Relaxed structures from a DFT study of the aqueous cleavage of the Si-H bond of Si(SiH3)3-H (a cluster model of silicon) by water (helped by F⁻); 3 further explicit waters

They can include metastable forms and fragments. Learned potentials proposed many of the starting structures.

The reactants' complex (1 F, 18 H, 4 O and 4 Si atoms, charge -1, singlet), relaxed in B3LYP-D4 in a continuum of water:
27
pbc="F F F"
Si 0.179 0.114 -2.797
Si 0.043 -1.754 -1.387
Si -2.074 -1.903 -0.391
Si 1.733 -1.713 0.238
H 0.244 -2.978 -2.225
O -0.698 0.314 2.756
F -0.372 0.613 0.199
O -2.298 2.264 -0.41
O 1.6 2.295 0.362
O 1.662 1.8 3.134
H 1.284 1.024 -2.401
H -1.091 0.886 -2.81
H 0.445 -0.309 -4.203
H -1.986 -1.899 1.092
H -2.963 -0.792 -0.817
H -2.749 -3.175 -0.782
H 1.173 -1.742 1.614
H 2.62 -2.904 0.102
H 2.595 -0.511 0.103
H -0.601 0.381 1.764
H -0.577 -0.627 2.95
H -2.42 2.181 -1.366
H -1.572 1.618 -0.198
H 0.859 1.636 0.247
H 2.356 1.895 -0.094
H 0.847 1.249 3.134
H 1.761 2.035 2.185

The products' complex (1 F, 18 H, 4 O and 4 Si atoms, charge -1, singlet), relaxed in B3LYP-D4 in a continuum of water:
27
pbc="F F F"
Si 1.763 1.617 -1.546
Si 0.805 -0.378 -0.737
Si -1.327 -0.603 -1.713
Si 2.149 -2.168 -1.45
H 2.191 2.791 1.797
O 0.732 -0.443 0.925
F -1.089 0.905 1.983
O -0.704 -2.772 1.75
O -1.61 3.082 0.644
O -2.872 -0.981 1.904
H 1.86 1.528 -3.029
H 3.13 1.835 -1.001
H 0.937 2.809 -1.211
H -1.191 -0.546 -3.195
H -1.956 -1.903 -1.355
H -2.242 0.49 -1.29
H 3.519 -2.073 -0.878
H 2.258 -2.141 -2.934
H 1.565 -3.474 -1.044
H -0.062 -2.077 1.5
H 0.024 0.136 1.374
H -2.236 -0.214 1.964
H -1.541 -2.263 1.837
H -0.894 3.173 -0.001
H 1.538 2.401 1.816
H -1.397 2.248 1.143
H -3.352 -0.979 2.745

An intermediate (1 F, 18 H, 4 O and 4 Si atoms, charge -1, singlet), relaxed in B3LYP-D4 in a continuum of water:
27
pbc="F F F"
Si -0.803 -1.699 -0.622
Si 0.289 0.284 -1.221
Si 2.194 0.993 -0.057
Si -0.786 1.809 -2.633
H -0.571 0.988 -0.044
O -3.171 -1.167 2.703
F 2.683 -2.412 -2.031
O 0.818 -0.601 3.687
O 1.269 -0.609 -2.641
O -1.216 0.798 2.39
H -0.49 -2.916 -1.425
H -0.511 -2.031 0.802
H -2.277 -1.49 -0.71
H 2.075 2.434 0.313
H 3.491 0.835 -0.778
H 2.332 0.241 1.225
H -0.37 1.798 -4.067
H -0.579 3.2 -2.134
H -2.258 1.566 -2.611
H -2.495 -0.462 2.58
H -2.774 -1.951 2.296
H 0.116 -0.083 3.232
H 1.584 -0.532 3.097
H 1.789 -0.004 -3.193
H 2.049 -1.594 -2.311
H -1.416 1.689 2.716
H -0.976 0.918 1.436

An intermediate (1 F, 18 H, 4 O and 4 Si atoms, charge -1, singlet), relaxed in B3LYP-D4 in a continuum of water:
27
pbc="F F F"
Si -0.998 1.72 -2.682
Si 0.259 0.468 -1.145
Si 2.522 1.098 -1.318
Si 0.1 -1.81 -1.729
H 0.842 -0.282 2.063
O -2.561 -0.723 1.011
F -4.171 0.266 2.528
O 2.612 1.461 2.51
O -0.363 0.754 0.374
O -0.688 -2.265 2.254
H -0.869 3.18 -2.425
H -2.44 1.361 -2.598
H -0.526 1.444 -4.066
H 2.729 2.503 -0.874
H 2.943 0.994 -2.743
H 3.411 0.219 -0.513
H -1.317 -2.263 -1.79
H 0.713 -2.031 -3.068
H 0.814 -2.671 -0.748
H -3.486 -0.144 1.902
H -2.002 -1.401 1.474
H 2.61 1.578 3.472
H 1.906 0.773 2.346
H -0.32 -2.957 1.682
H 0.192 0.3 1.168
H -0.028 -1.51 2.194
H -1.883 -0.061 0.721
